Relaxed structures: P4/nmm BiOF(001) on P-4m2 InGaP2(001) [zincblende (100)]

5 cells of BiOF(001) on 4 of InGaP2(001), with [2-10] along [010]; the film is strained by −4.4% and −4.4% in the plane and +4.8% along its normal. The learned potential PET-MAD placed the film on the substrate, for up to three pairs of terminations. DFT then relaxed up to 6 Å on each side of the interface, with the rest of the substrate held and the rest of the film rigid, and the same atoms of each slab alone.

The strained slab of P4/nmm BiOF(001) alone (30 Bi, 30 F and 30 O atoms), relaxed in r2SCAN+rVV10:
90
Lattice="0 7.9693 0 -7.9693 0 0 0 0 30.72" pbc="T T F"
F -7.943 0.039 6.745
F -4.754 1.63 6.744
F -1.569 3.229 6.745
F -6.354 4.818 6.745
F -3.16 6.417 6.744
Bi -7.146 2.428 7.548
Bi -0.771 5.619 7.55
Bi -5.551 7.209 7.55
Bi -2.361 0.837 7.552
Bi -3.961 4.024 7.55
O -3.958 0.041 8.898
O -6.349 0.835 8.899
O -0.768 1.634 8.9
O -3.162 2.43 8.898
O -5.555 3.227 8.899
O -7.943 4.024 8.897
O -2.365 4.822 8.898
O -4.755 5.616 8.901
O -7.146 6.416 8.9
O -1.567 7.211 8.9
Bi -7.944 0.04 10.248
Bi -4.755 1.634 10.248
Bi -1.568 3.227 10.248
Bi -6.35 4.82 10.249
Bi -3.162 6.416 10.248
F -2.363 0.832 11.108
F -7.142 2.425 11.117
F -3.956 4.022 11.113
F -0.766 5.615 11.116
F -5.551 7.21 11.115
F -7.933 0.041 13.133
F -4.745 1.635 13.133
F -1.557 3.228 13.133
F -6.339 4.822 13.133
F -3.151 6.416 13.133
Bi -2.36 0.839 14.005
Bi -7.141 2.433 14.005
Bi -3.954 4.027 14.005
Bi -0.766 5.621 14.005
Bi -5.548 7.215 14.005
O -3.953 0.042 15.364
O -6.344 0.839 15.363
O -0.765 1.636 15.364
O -3.156 2.433 15.363
O -5.547 3.23 15.364
O -7.938 4.027 15.363
O -2.359 4.824 15.364
O -4.75 5.621 15.363
O -7.141 6.418 15.364
O -1.562 7.215 15.363
Bi -7.934 0.043 16.724
Bi -4.746 1.637 16.724
Bi -1.558 3.231 16.724
Bi -6.34 4.825 16.724
Bi -3.152 6.419 16.724
F -2.358 0.837 17.593
F -7.139 2.431 17.593
F -3.952 4.025 17.593
F -0.764 5.619 17.593
F -5.546 7.213 17.593
F -7.943 0.035 19.603
F -4.755 1.629 19.603
F -1.568 3.223 19.603
F -6.349 4.816 19.603
F -3.162 6.41 19.603
Bi -2.373 0.837 20.486
Bi -7.155 2.431 20.486
Bi -3.967 4.025 20.486
Bi -0.779 5.618 20.486
Bi -5.561 7.212 20.486
O -3.966 0.04 21.835
O -6.357 0.835 21.836
O -0.778 1.634 21.835
O -3.169 2.429 21.836
O -5.56 3.228 21.835
O -7.951 4.023 21.836
O -2.372 4.822 21.835
O -4.763 5.616 21.836
O -7.154 6.416 21.835
O -1.576 7.21 21.836
Bi -7.953 0.037 23.191
Bi -4.765 1.631 23.191
Bi -1.577 3.225 23.191
Bi -6.359 4.819 23.191
Bi -3.171 6.413 23.191
F -2.368 0.839 24.016
F -7.149 2.433 24.016
F -3.961 4.027 24.016
F -0.774 5.621 24.016
F -5.555 7.215 24.016

The interface (30 Bi, 30 F, 16 Ga, 16 In, 30 O and 32 P atoms), relaxed in r2SCAN+rVV10:
154
Lattice="0 7.9693 0 -7.9693 0 0 0 0 53.76" pbc="T T F"
In -0.005 0.008 6.66
In -3.99 3.993 6.66
P -3.988 1.636 6.997
P -0.003 2.363 6.996
P -0.003 5.621 6.997
P -3.988 6.348 6.996
Ga -5.981 1.993 8.388
Ga -1.998 1.993 8.387
Ga -5.983 5.978 8.387
Ga -1.997 5.978 8.388
P -5.991 0 9.72
P -1.978 0 9.72
P -5.963 3.985 9.72
P -2.006 3.985 9.72
In -3.985 0 11.267
In 0 0 11.267
In -3.985 3.985 11.267
In 0 3.985 11.267
P -3.985 1.992 12.815
P 0 1.992 12.815
P -3.985 5.977 12.815
P 0 5.977 12.815
Ga -5.977 1.992 14.122
Ga -1.992 1.992 14.122
Ga -5.977 5.977 14.122
Ga -1.992 5.977 14.122
P -5.977 0 15.428
P -1.992 0 15.428
P -5.977 3.985 15.428
P -1.992 3.985 15.428
In -3.985 0 16.976
In 0 0 16.976
In -3.985 3.985 16.976
In 0 3.985 16.976
P -3.985 1.992 18.524
P 0 1.992 18.524
P -3.985 5.977 18.524
P 0 5.977 18.524
Ga -5.977 1.992 19.831
Ga -1.992 1.992 19.831
Ga -5.977 5.977 19.831
Ga -1.992 5.977 19.831
P -5.977 0 21.137
P -1.992 0 21.137
P -5.977 3.985 21.137
P -1.992 3.985 21.137
In -3.985 0 22.686
In 0 0 22.686
In -3.985 3.985 22.686
In 0 3.985 22.686
P -3.975 1.982 24.217
P 0 2.002 24.218
P -7.967 5.964 24.251
P -3.984 5.99 24.253
Ga -5.971 1.996 25.524
Ga -1.987 1.986 25.544
Ga -5.978 5.975 25.597
Ga -1.989 5.968 25.592
P -6.303 0.049 26.946
P -1.589 0.01 26.955
P -5.642 3.944 26.952
P -2.382 3.953 26.96
In -3.94 0.215 27.419
In -0.03 3.743 27.432
F -3.623 1.137 29.636
F -0.276 2.762 29.642
F -1.921 5.921 29.888
F -5.072 4.372 29.956
F -6.766 7.45 29.98
Bi -1.118 0.298 30.586
Bi -5.919 1.936 30.619
Bi -2.753 3.569 30.59
Bi -7.492 5.162 30.679
Bi -4.344 6.673 30.672
O -1.931 1.935 31.917
O -5.125 0.342 31.975
O -7.516 1.147 31.959
O -4.33 2.723 31.963
O -6.716 3.519 31.984
O -1.141 4.324 31.971
O -3.523 5.12 32.01
O -5.918 5.926 32.042
O -0.339 6.725 32.011
O -2.729 7.511 31.961
Bi -3.509 1.14 33.295
Bi -0.362 2.726 33.302
Bi -1.933 5.922 33.339
Bi -5.122 4.3 33.35
Bi -6.714 7.546 33.353
F -1.139 0.34 34.196
F -5.918 1.938 34.197
F -2.73 3.529 34.177
F -7.515 5.126 34.19
F -4.324 6.719 34.214
F -3.518 1.132 36.203
F -0.331 2.726 36.203
F -5.112 4.319 36.203
F -1.924 5.913 36.203
F -6.706 7.507 36.203
Bi -1.133 0.336 37.075
Bi -5.914 1.93 37.075
Bi -2.727 3.524 37.075
Bi -7.508 5.118 37.075
Bi -4.321 6.712 37.075
O -5.117 0.337 38.433
O -7.508 1.133 38.434
O -1.929 1.93 38.433
O -4.32 2.727 38.434
O -6.711 3.524 38.433
O -1.132 4.321 38.434
O -3.523 5.118 38.433
O -5.914 5.915 38.434
O -0.335 6.712 38.433
O -2.726 7.509 38.434
Bi -3.519 1.134 39.794
Bi -0.332 2.728 39.794
Bi -5.113 4.322 39.794
Bi -1.925 5.916 39.794
Bi -6.707 7.51 39.794
F -1.131 0.335 40.663
F -5.913 1.928 40.663
F -2.725 3.522 40.663
F -7.506 5.116 40.663
F -4.319 6.71 40.663
F -3.529 1.126 42.673
F -0.341 2.72 42.673
F -5.122 4.314 42.673
F -1.935 5.907 42.673
F -6.716 7.501 42.673
Bi -1.146 0.334 43.556
Bi -5.928 1.928 43.556
Bi -2.74 3.522 43.556
Bi -7.522 5.116 43.556
Bi -4.334 6.709 43.556
O -5.13 0.332 44.906
O -7.521 1.131 44.905
O -1.942 1.926 44.906
O -4.333 2.725 44.905
O -6.724 3.52 44.906
O -1.145 4.319 44.905
O -3.536 5.114 44.906
O -5.927 5.913 44.905
O -0.349 6.707 44.906
O -2.739 7.507 44.905
Bi -3.538 1.128 46.261
Bi -0.35 2.722 46.261
Bi -5.132 4.316 46.261
Bi -1.944 5.91 46.261
Bi -6.726 7.504 46.261
F -1.141 0.337 47.086
F -5.922 1.93 47.086
F -2.735 3.524 47.086
F -7.516 5.118 47.086
F -4.328 6.712 47.086
